Relaxed structures from a DFT study of these cases:
- an In vacancy near the interface of amorphous HfO2 on amorphous In3GaZn2O8
- an In vacancy with added 3 H near the interface of amorphous HfO2 on amorphous In3GaZn2O8

They can include metastable forms and reference structures, such as a clean host or a free molecule. Learned potentials proposed many of the starting structures, and made any amorphous part.

A periodic cell (Ga10H3Hf40In29O160Zn20, charge +2), relaxed in r2SCAN:
262
Lattice="11 0 0 0 11 0 0 0 26.6804" pbc="T T T"
In 1.709 9.239 0.248
O 4.332 5.737 0.333
O 5.035 0.015 0.521
O 3.455 8.255 0.733
Ga 0.833 4.064 0.751
O 10.514 5.389 0.939
In 9.633 1.82 0.954
Zn 5.029 1.876 1.06
O 0.391 7.787 1.141
O 6.994 5.31 1.423
Zn 6.903 7.399 1.41
O 7.412 9.633 1.465
O 8.851 7.331 1.615
In 9.591 9.387 1.8
In 1.877 0.947 1.943
O 0.557 2.596 1.924
In 4.845 9.497 1.943
O 0.677 10.219 1.895
O 1.924 5.018 2.021
Zn 7.204 0.448 2.148
In 3.64 6.496 2.111
In 8.861 5.25 2.34
O 3.541 2.163 2.396
Zn 5.877 4.102 2.366
Ga 0.711 6.434 2.4
O 9.212 0.402 2.492
O 6.383 2.268 2.52
O 9.107 3.191 2.8
O 5.377 7.602 2.755
O 3.112 10.409 2.951
Zn 2.996 3.782 3.31
O 2.094 7.319 3.301
O 4.585 4.987 3.443
O 5.799 10.723 3.488
O 10.505 5.885 3.69
In 1.502 9.236 3.656
Zn 4.268 0.88 3.769
O 10.256 9.099 3.926
Zn 7.684 2.407 3.983
In 10.942 3.418 3.979
O 0.651 1.322 4.288
O 7.887 5.595 4.259
In 9.949 0.149 4.523
In 5.817 6.518 4.589
In 9.256 7.359 4.686
O 1.836 3.828 4.859
O 7.298 8.064 4.88
O 8.023 0.7 4.991
In 6.672 9.939 5.224
O 3.527 1.412 5.431
O 3.878 6.817 5.591
O 7.02 3.062 5.743
O 9.749 3.682 5.682
O 1.809 9.153 5.733
Ga 8.039 4.637 5.882
In 1.573 1.382 6.193
In 2.613 5.225 6.201
O 4.741 9.705 6.199
Ga 3.406 8.432 6.252
O 6.287 5.478 6.353
O 10.736 0.11 6.57
O 9.863 7.964 6.6
Ga 4.235 0.397 6.79
Zn 5.441 3.561 6.897
Zn 0.285 9.215 6.936
In 7.599 1.402 7.012
O 7.381 10.326 7.16
O 0.939 5.623 7.338
O 5.508 1.522 7.453
O 8.751 5.351 7.522
In 10.519 4.054 7.641
O 3.762 4.184 7.555
O 2.692 0.218 7.758
O 0.88 2.407 7.944
Ga 9.132 7.09 7.992
Zn 6.32 6.137 8.098
O 3.111 7.975 8.109
O 9.038 2.308 8.184
H 3.886 7.529 8.543
In 10.46 0.674 8.572
O 6.304 4.069 8.829
O 7.521 7.626 8.801
O 0.553 9.658 8.911
Zn 1.424 6.502 8.998
In 6.984 9.777 9.072
In 2.663 9.78 9.289
Zn 5.271 1.309 9.421
Zn 2.043 2.966 9.371
O 10.471 7.094 9.374
In 4.375 4.568 9.641
O 5.114 6.564 9.584
O 7.115 0.944 9.693
In 8.045 3.512 9.727
O 9.039 10.121 9.652
O 4.759 10.26 9.732
O 10.074 4.298 9.817
O 2.301 5.035 9.925
O 3.892 2.455 9.954
Ga 10.286 8.865 10.191
O 10.522 1.196 10.557
O 2.105 7.826 10.613
H 2.983 7.421 10.709
Ga 9.728 5.957 10.831
In 6.762 7.032 10.925
O 7.939 5.3 11.145
In 8.54 0.673 11.194
O 6.558 9.177 11.22
O 2.475 10.875 11.168
O 1.642 2.804 11.333
O 9.014 7.718 11.304
O 8.477 2.735 11.695
In 10.601 3.065 11.732
Ga 5.01 10.233 11.661
Zn 0.715 0.357 11.932
O 10.992 9.478 11.878
H 7.227 9.606 11.895
In 3.635 2.087 12.045
O 4.083 4.227 12.001
In 2.039 4.851 12.026
O 3.126 9.887 12.068
O 10.875 5.295 12.15
O 5.44 0.97 12.252
O 5.447 6.858 12.565
In 1.526 8.271 12.757
O 7.99 10.485 12.793
Zn 8.045 4.269 12.923
In 9.269 8.738 13.14
O 10.739 1.435 13.193
Ga 5.009 5.227 13.231
O 2.299 6.427 13.411
O 2.647 1.121 13.598
O 5.204 9.848 13.622
O 6.36 4.084 13.718
O 1.182 3.88 13.878
O 10.807 7.547 13.87
Zn 5.916 8.043 14.041
Hf 6.335 0.435 14.243
O 7.789 7.808 14.156
Zn 3.332 10.415 14.336
O 9.293 4.587 14.35
Hf 0.102 5.623 14.395
Hf 1.196 2.047 14.719
O 2.318 8.738 14.681
Zn 9.849 0.675 14.852
O 4.347 5.316 14.975
O 5.185 1.928 15.059
O 8.081 0.399 15.284
O 0.554 10.908 15.344
Hf 3.14 6.968 15.412
Zn 8.337 6.746 15.594
O 10.441 2.405 15.713
Hf 5.835 3.906 15.726
O 4.909 7.979 15.688
O 1.536 5.821 15.943
O 2.462 2.427 16.229
O 10.039 5.965 16.226
O 5.862 10.777 16.162
O 7.509 2.776 16.289
O 7 5.433 16.337
O 3.121 10.748 16.29
Hf 9.255 3.889 16.401
Hf 1.397 9.715 16.703
Hf 4.342 1.238 16.857
O 7.628 7.931 17.069
Hf 5.805 8.939 17.221
Hf 7.785 0.914 17.283
O 4.718 3.402 17.311
O 2.504 7.846 17.301
O 10.802 8.293 17.375
O 0.102 4.11 17.609
O 9.484 10.688 17.602
Hf 0.638 6.425 17.708
Hf 1.978 3.333 17.929
O 8.613 4.644 18.189
O 5.958 1.286 18.299
O 9.186 2.059 18.267
Hf 7.079 6.026 18.333
Hf 9.036 8.817 18.329
O 5.297 7.39 18.43
O 4.492 9.916 18.525
O 7.232 10.046 18.508
O 1.288 10.67 18.467
O 3.357 1.912 18.669
O 2.177 5.176 18.748
O 0.87 2.125 19.117
Hf 10.46 0.56 19.229
O 5.974 4.832 19.338
Hf 5.242 3.017 19.438
Hf 10.015 3.669 19.439
Hf 3.604 8.153 19.393
O 10.662 5.867 19.514
O 8.343 7.188 19.483
O 1.472 7.712 19.735
O 10 9.504 19.982
Hf 5.904 10.719 20.04
Hf 2.495 0.677 20.082
O 6.81 2.434 20.511
O 4.507 1.038 20.718
O 9.807 1.933 20.709
O 8.685 4.504 20.725
Hf 1.511 5.773 20.665
O 3.61 6.589 20.675
O 2.708 9.707 20.732
O 5.08 9.049 20.909
O 0.629 0.183 20.996
O 0.465 3.984 21.036
O 4.281 3.693 21.136
Hf 9.279 6.345 21.147
Hf 0.695 9.075 21.193
O 7.333 10.666 21.388
O 2.29 1.924 21.708
O 0.088 6.978 21.888
Hf 7.478 3.474 22.003
Hf 0.305 2.134 22.079
O 8.017 7.614 22.092
Hf 4.391 5.488 22.222
O 6.403 5.197 22.39
Hf 4.141 2.147 22.646
O 2.247 5.624 22.55
Hf 3.897 9.13 22.591
Hf 8.196 9.527 22.668
O 1.951 8.557 22.818
O 10.211 9.405 22.791
O 4.192 0.028 23.113
O 8.85 5.364 23.09
O 6.181 2.352 23.265
O 8.888 2.602 23.282
O 4.793 7.367 23.28
O 4.028 4.046 23.626
O 0.599 0.664 23.722
O 0.431 3.243 23.813
Hf 7.25 6.583 23.802
Hf 1.339 6.861 23.832
O 7.264 8.641 24.268
O 8.602 10.912 24.273
Hf 9.724 4.193 24.54
O 3.207 1.832 24.559
Hf 7.512 1.703 24.689
Hf 10.502 10.244 24.688
O 6.125 0.183 24.936
O 10.92 5.9 24.916
O 3.721 9.193 24.86
O 5.745 5.789 24.998
O 2.79 6.293 25.06
O 0.572 8.492 25.24
Hf 4.117 0.112 25.254
Hf 1.168 1.892 25.261
O 8.051 3.499 25.505
O 8.387 6.269 25.511
Hf 3.856 4.309 25.597
Hf 4.472 7.375 25.587
Hf 7.281 9.869 26.062
O 10.832 0.567 26.198
O 10.601 3.126 26.204
O 9.287 9.136 26.224
O 2.174 3.492 26.299
Zn 6.777 4.704 26.289
O 5.303 3.16 26.363
Hf 10.023 7.106 26.359
O 2.369 0.299 26.505
O 6.02 8.293 26.558
O 7.908 0.957 26.677

A periodic cell (Ga10H3Hf40In29O160Zn20, charge +2), relaxed in r2SCAN:
262
Lattice="11 0 0 0 11 0 0 0 26.6804" pbc="T T T"
In 1.709 9.232 0.241
O 4.341 5.748 0.339
O 5.061 0.006 0.494
Ga 0.815 4.076 0.747
O 3.457 8.258 0.727
O 10.488 5.39 0.936
In 9.622 1.817 0.959
Zn 5.073 1.854 1.076
O 0.394 7.782 1.148
O 6.997 5.292 1.435
Zn 6.884 7.366 1.4
O 7.37 9.669 1.492
O 8.828 7.338 1.594
In 9.564 9.392 1.784
O 0.649 10.239 1.849
In 1.892 0.952 1.87
O 0.574 2.596 1.924
In 4.864 9.501 1.93
O 1.927 5.066 1.964
In 3.628 6.521 2.111
Zn 7.193 0.423 2.307
O 3.564 2.138 2.405
Zn 5.868 4.098 2.387
In 8.863 5.257 2.361
Ga 0.703 6.441 2.423
O 9.198 0.4 2.493
O 6.409 2.267 2.522
O 9.126 3.196 2.797
O 5.375 7.606 2.757
O 3.096 10.41 2.866
Zn 2.99 3.792 3.21
O 2.08 7.339 3.333
O 4.578 5.006 3.451
In 1.466 9.27 3.593
O 5.725 10.699 3.559
O 10.476 5.912 3.69
Zn 4.164 0.837 3.834
O 10.216 9.071 3.881
Zn 7.704 2.466 3.988
In 10.95 3.345 4.01
O 0.571 1.266 4.324
O 7.864 5.605 4.292
In 9.871 0.079 4.539
In 5.782 6.535 4.606
O 1.835 3.912 4.716
In 9.227 7.369 4.696
O 7.953 0.706 4.944
O 7.26 8.068 4.949
In 6.565 9.922 5.307
O 3.432 1.255 5.526
O 3.84 6.874 5.616
O 1.816 9.496 5.641
O 6.988 3.109 5.729
O 9.699 3.639 5.675
Ga 8.035 4.653 5.92
In 2.604 5.21 6.118
In 1.483 0.94 6.198
Ga 3.255 8.462 6.297
O 6.266 5.516 6.406
O 4.686 9.653 6.422
O 9.933 7.835 6.606
O 10.595 10.899 6.574
In 7.584 1.412 6.94
Zn 5.434 3.602 6.904
Ga 4.209 0.379 6.955
Zn 0.406 9.038 7.046
O 0.897 5.428 7.243
O 7.388 10.341 7.17
O 5.517 1.541 7.404
O 3.745 4.223 7.528
In 10.54 3.897 7.619
O 8.712 5.247 7.621
O 0.785 2.177 7.865
O 2.375 8.059 7.881
O 2.708 0.317 8.035
Zn 6.149 6.401 8.013
Ga 9.111 7.028 7.998
O 8.967 2.268 8.211
In 10.295 0.535 8.56
Zn 1.382 6.524 8.729
O 7.519 7.649 8.771
O 6.179 3.736 8.946
O 0.487 9.734 8.99
In 6.879 9.747 9.068
Zn 2.186 2.169 9.15
O 10.467 7.084 9.345
Zn 5.56 1.806 9.383
In 2.656 9.588 9.351
In 8.084 3.694 9.643
In 4.233 4.616 9.596
O 5.271 6.426 9.662
O 8.969 10.065 9.696
O 7.015 0.758 9.774
O 10.14 4.308 9.789
O 4.73 9.948 9.765
O 3.895 2.454 9.924
O 2.416 5.575 10.079
Ga 10.297 8.869 10.223
O 10.481 1.15 10.531
H 2.411 7.172 10.6
O 1.939 8.033 10.739
Ga 9.81 5.983 10.83
In 6.799 7.015 10.965
O 8.017 5.321 11.147
In 8.496 0.661 11.192
O 1.664 2.805 11.159
O 2.487 10.91 11.195
O 9.088 7.713 11.333
O 6.589 9.12 11.313
In 10.612 3.032 11.546
O 8.469 2.747 11.595
Ga 5.027 10.216 11.617
Zn 0.701 0.387 11.905
In 3.633 2.047 12.001
O 4.058 4.171 12.033
In 2.026 4.804 11.961
H 7.248 9.567 11.952
O 10.928 9.564 11.971
O 10.9 5.262 12.164
O 3.139 9.974 12.153
O 5.439 0.947 12.265
O 5.425 6.793 12.609
H 3.613 6.87 12.705
In 1.527 8.398 12.795
Zn 8.053 4.185 12.885
O 8.008 10.522 12.857
O 10.802 1.547 13.165
O 2.767 6.622 13.16
In 9.299 8.75 13.164
Ga 5.024 5.128 13.264
O 2.677 1.183 13.622
O 5.222 9.839 13.645
O 6.388 4.027 13.747
O 10.89 7.477 13.811
O 1.307 3.999 13.88
Zn 5.952 8.046 14.024
O 7.825 7.77 14.13
Hf 6.36 0.426 14.235
Zn 3.362 10.456 14.331
O 9.221 4.575 14.368
Hf 0.002 5.569 14.394
Hf 1.239 2.135 14.687
O 2.332 8.732 14.732
Zn 9.876 0.757 14.795
O 4.363 5.313 15.015
O 5.203 1.915 15.094
O 8.12 0.449 15.29
O 0.563 10.937 15.329
Hf 3.22 7.027 15.512
Zn 8.299 6.721 15.605
O 10.485 2.477 15.675
O 4.989 7.994 15.705
Hf 5.832 3.893 15.761
O 1.519 5.933 15.825
O 2.475 2.426 16.243
O 10.015 5.95 16.234
O 5.921 10.777 16.182
O 7.504 2.78 16.332
O 3.15 10.738 16.283
Hf 9.242 3.876 16.44
O 6.991 5.428 16.373
Hf 1.398 9.749 16.685
Hf 4.369 1.216 16.88
O 7.667 7.938 17.072
Hf 7.809 0.906 17.283
O 4.711 3.401 17.343
O 2.576 7.845 17.337
Hf 5.857 8.96 17.254
O 10.846 8.288 17.36
O 0.147 4.137 17.598
O 9.512 10.687 17.606
Hf 0.653 6.399 17.675
Hf 2.023 3.33 17.943
O 9.242 2.083 18.221
O 8.636 4.658 18.214
O 5.986 1.286 18.315
Hf 9.081 8.813 18.333
Hf 7.09 6.036 18.361
O 5.332 7.404 18.448
O 4.521 9.938 18.532
O 7.27 10.046 18.531
O 1.312 10.69 18.458
O 3.381 1.896 18.681
O 2.202 5.205 18.713
O 0.897 2.141 19.121
Hf 10.492 0.572 19.222
Hf 10.054 3.686 19.441
O 5.995 4.832 19.357
Hf 3.627 8.172 19.406
Hf 5.263 3.013 19.457
O 10.688 5.888 19.502
O 8.365 7.201 19.493
O 1.502 7.736 19.753
O 10.033 9.511 19.979
Hf 2.518 0.685 20.102
Hf 5.933 10.737 20.059
O 6.842 2.439 20.511
O 4.532 1.056 20.733
O 9.83 1.948 20.69
O 8.72 4.511 20.731
Hf 1.536 5.797 20.655
O 3.635 6.593 20.668
O 2.731 9.721 20.744
O 5.103 9.066 20.92
O 0.646 0.194 20.995
O 0.495 4.001 21.027
O 4.293 3.703 21.141
Hf 9.299 6.355 21.155
Hf 0.714 9.086 21.206
O 7.361 10.684 21.401
O 2.301 1.938 21.716
O 0.108 6.985 21.886
Hf 7.498 3.491 22.004
Hf 0.314 2.148 22.08
O 8.03 7.618 22.096
Hf 4.405 5.5 22.23
O 6.417 5.208 22.391
O 2.262 5.64 22.544
Hf 3.914 9.139 22.602
Hf 4.155 2.166 22.657
Hf 8.208 9.529 22.677
O 1.968 8.564 22.828
O 10.225 9.405 22.793
O 4.191 0.042 23.111
O 8.862 5.373 23.086
O 6.194 2.366 23.254
O 8.913 2.612 23.269
O 4.81 7.37 23.281
O 4.04 4.061 23.636
O 0.601 0.676 23.713
O 0.441 3.261 23.81
Hf 7.258 6.593 23.809
Hf 1.346 6.866 23.836
O 7.27 8.651 24.277
O 8.62 10.918 24.258
Hf 9.725 4.21 24.546
O 3.216 1.849 24.561
Hf 7.535 1.702 24.672
Hf 10.508 10.256 24.692
O 6.135 0.194 24.911
O 10.932 5.906 24.924
O 3.745 9.199 24.855
O 5.757 5.796 25.007
O 2.798 6.301 25.061
Hf 4.126 0.123 25.244
O 0.568 8.497 25.241
Hf 1.169 1.908 25.251
O 8.042 3.509 25.48
O 8.4 6.263 25.503
Hf 3.853 4.315 25.611
Hf 4.484 7.378 25.59
Hf 7.268 9.902 26.082
O 10.841 0.584 26.191
O 10.593 3.129 26.204
O 9.277 9.154 26.234
O 2.169 3.494 26.306
Zn 6.771 4.69 26.299
O 5.291 3.17 26.392
Hf 10.02 7.108 26.369
O 2.375 0.293 26.477
O 7.927 0.964 26.638
O 6.025 8.298 26.568

A periodic cell (Ga10H3Hf40In29O160Zn20, charge +2), relaxed in r2SCAN:
262
Lattice="11 0 0 0 11 0 0 0 26.6804" pbc="T T T"
O 4.327 5.725 0.328
In 1.71 9.234 0.251
O 5.05 -0.001 0.515
Ga 0.828 4.058 0.744
O 3.456 8.244 0.728
O 10.51 5.382 0.929
In 9.629 1.809 0.95
Zn 5.038 1.865 1.055
O 0.386 7.779 1.131
O 6.986 5.286 1.42
Zn 6.897 7.377 1.404
O 7.415 9.624 1.463
O 8.844 7.32 1.595
In 9.595 9.375 1.798
In 1.874 0.94 1.949
O 0.552 2.588 1.911
In 4.85 9.483 1.944
O 0.681 10.207 1.9
O 1.917 5.006 2.021
In 3.64 6.481 2.109
Zn 7.203 0.42 2.176
In 8.859 5.246 2.332
O 3.544 2.154 2.385
Zn 5.889 4.089 2.403
Ga 0.707 6.429 2.394
O 9.211 0.395 2.495
O 6.378 2.245 2.529
O 9.103 3.183 2.791
O 5.38 7.587 2.753
O 3.123 10.406 2.933
Zn 2.994 3.768 3.303
O 2.094 7.308 3.288
O 4.577 4.977 3.454
O 5.805 10.692 3.509
O 10.499 5.881 3.683
In 1.526 9.228 3.664
Zn 4.282 0.87 3.758
O 10.251 9.081 3.911
Zn 7.704 2.366 3.975
In 10.942 3.408 3.965
O 7.876 5.606 4.237
O 0.658 1.309 4.262
In 9.96 0.125 4.524
In 5.787 6.531 4.612
In 9.249 7.357 4.693
O 1.835 3.795 4.858
O 7.286 8.048 4.935
O 8.028 0.662 5.005
In 6.648 9.921 5.274
O 3.557 1.415 5.42
O 3.854 6.827 5.601
O 7.035 3.04 5.718
O 9.748 3.688 5.664
O 1.826 9.186 5.72
Ga 8.041 4.626 5.837
In 1.593 1.409 6.161
In 2.605 5.225 6.178
O 6.27 5.431 6.336
O 4.727 9.685 6.257
Ga 3.369 8.403 6.383
O 10.752 0.125 6.555
O 9.879 8 6.59
Ga 4.234 0.394 6.794
Zn 5.424 3.539 6.813
Zn 0.325 9.233 6.936
In 7.618 1.395 7.012
O 7.378 10.326 7.211
O 0.929 5.614 7.31
O 5.523 1.531 7.437
O 3.758 4.141 7.509
O 8.736 5.389 7.479
In 10.508 4.067 7.633
O 2.687 0.271 7.763
O 0.882 2.425 7.916
Ga 9.189 7.109 7.986
Zn 6.532 6.034 8.098
O 9.065 2.319 8.155
O 2.981 7.973 8.16
In 10.506 0.704 8.553
O 7.56 7.586 8.833
O 6.323 4.129 8.858
Zn 1.569 6.614 8.872
O 0.532 9.708 8.921
In 6.975 9.756 9.11
H 4.487 7.172 9.151
In 2.681 9.761 9.236
Zn 5.284 1.295 9.397
Zn 2.029 2.956 9.351
O 10.514 7.106 9.359
In 4.36 4.504 9.572
O 5.137 6.556 9.557
O 7.164 1.126 9.712
O 9.023 10.131 9.689
O 4.793 10.31 9.696
In 8.029 3.424 9.756
O 10.054 4.277 9.801
O 3.886 2.429 9.931
O 2.335 5.07 9.869
Ga 10.309 8.877 10.186
O 10.568 1.212 10.548
O 2.063 7.808 10.7
Ga 9.77 5.928 10.783
H 2.951 7.431 10.793
In 6.896 7.111 11.008
O 7.955 5.301 11.141
O 2.498 10.838 11.136
In 8.597 0.692 11.165
O 6.573 9.189 11.187
O 1.662 2.835 11.311
O 9.072 7.698 11.31
Ga 5.058 10.216 11.638
O 8.521 2.729 11.747
In 10.633 3.067 11.773
Zn 0.755 0.349 11.923
O 10.985 9.486 11.901
In 3.641 2.084 12.021
O 4.099 4.23 11.963
In 2.058 4.888 11.966
O 3.176 9.88 12.048
O 10.899 5.294 12.134
H 7.405 9.869 12.162
O 5.448 0.969 12.255
O 5.473 6.85 12.543
In 1.546 8.271 12.769
O 7.995 10.472 12.771
Zn 8.056 4.288 12.92
In 9.33 8.688 13.147
O 10.746 1.398 13.191
Ga 5.027 5.214 13.203
O 2.308 6.403 13.422
O 2.642 1.107 13.566
O 5.236 9.862 13.634
O 6.368 4.067 13.71
O 1.183 3.85 13.849
O 10.854 7.531 13.9
Zn 5.923 8.047 14.027
O 7.806 7.794 14.12
Hf 6.301 0.485 14.258
O 9.312 4.585 14.344
Zn 3.348 10.413 14.317
Hf 0.136 5.597 14.391
Hf 1.206 2.03 14.711
O 2.348 8.733 14.674
Zn 9.863 0.664 14.883
O 4.365 5.316 14.952
O 5.144 1.946 15.062
O 8.074 0.41 15.241
O 0.565 10.891 15.341
Hf 3.152 6.956 15.406
Zn 8.349 6.746 15.585
O 10.451 2.401 15.706
Hf 5.831 3.917 15.723
O 4.922 7.976 15.676
O 1.557 5.794 15.948
O 2.462 2.423 16.226
O 10.053 5.962 16.217
O 5.868 10.805 16.174
O 7.504 2.773 16.269
O 7.004 5.439 16.324
O 3.13 10.748 16.274
Hf 9.258 3.885 16.392
Hf 1.414 9.707 16.705
Hf 4.332 1.244 16.87
O 7.632 7.939 17.047
Hf 5.804 8.945 17.214
Hf 7.776 0.913 17.268
O 4.718 3.412 17.31
O 2.508 7.843 17.289
O 10.806 8.293 17.366
O 0.098 4.107 17.603
O 9.478 10.692 17.578
Hf 0.639 6.422 17.701
Hf 1.973 3.336 17.922
O 8.611 4.646 18.174
O 5.961 1.296 18.303
O 9.179 2.061 18.253
Hf 7.082 6.032 18.324
Hf 9.039 8.82 18.316
O 5.302 7.401 18.422
O 4.489 9.924 18.515
O 7.231 10.048 18.499
O 1.291 10.672 18.458
O 3.355 1.919 18.67
O 2.174 5.175 18.745
O 0.867 2.126 19.107
Hf 10.458 0.563 19.217
O 5.975 4.843 19.33
Hf 5.243 3.027 19.44
Hf 10.01 3.67 19.432
Hf 3.608 8.158 19.398
O 10.66 5.869 19.503
O 8.345 7.194 19.47
O 1.474 7.714 19.728
O 10.001 9.511 19.964
Hf 5.902 10.723 20.035
Hf 2.492 0.681 20.083
O 6.81 2.445 20.51
O 4.504 1.039 20.716
O 9.804 1.934 20.695
O 8.677 4.509 20.709
Hf 1.508 5.774 20.66
O 3.611 6.588 20.668
O 2.704 9.711 20.728
O 5.073 9.049 20.9
O 0.624 0.185 20.987
O 0.457 3.986 21.029
O 4.276 3.696 21.13
Hf 9.276 6.346 21.141
Hf 0.692 9.077 21.188
O 7.329 10.662 21.382
O 2.284 1.926 21.706
O 0.085 6.979 21.877
Hf 7.482 3.48 22.005
Hf 0.296 2.134 22.077
O 8.014 7.612 22.086
Hf 4.387 5.49 22.221
O 6.399 5.196 22.386
O 2.244 5.626 22.543
Hf 4.139 2.147 22.644
Hf 3.895 9.13 22.591
Hf 8.192 9.525 22.666
O 1.949 8.557 22.811
O 10.207 9.402 22.781
O 4.187 0.028 23.109
O 8.845 5.354 23.077
O 6.181 2.352 23.256
O 8.895 2.596 23.274
O 4.792 7.365 23.273
O 4.024 4.044 23.62
O 0.594 0.662 23.715
O 0.433 3.241 23.808
Hf 7.246 6.579 23.8
Hf 1.337 6.862 23.83
O 7.262 8.637 24.264
O 8.602 10.908 24.265
Hf 9.722 4.191 24.536
O 3.205 1.83 24.555
Hf 7.511 1.696 24.683
Hf 10.5 10.239 24.684
O 6.124 0.178 24.926
O 10.918 5.898 24.907
O 3.725 9.189 24.855
O 5.742 5.784 24.996
O 2.789 6.291 25.052
O 0.573 8.49 25.234
Hf 4.117 0.109 25.253
Hf 1.167 1.887 25.257
O 8.044 3.496 25.49
O 8.388 6.258 25.498
Hf 3.854 4.298 25.593
Hf 4.47 7.369 25.587
Hf 7.276 9.868 26.064
O 10.834 0.557 26.194
O 10.594 3.116 26.196
O 9.283 9.133 26.216
O 5.3 3.139 26.345
O 2.168 3.49 26.291
Zn 6.764 4.685 26.288
Hf 10.018 7.102 26.352
O 2.372 0.294 26.502
O 6.021 8.283 26.556
O 7.909 0.952 26.666
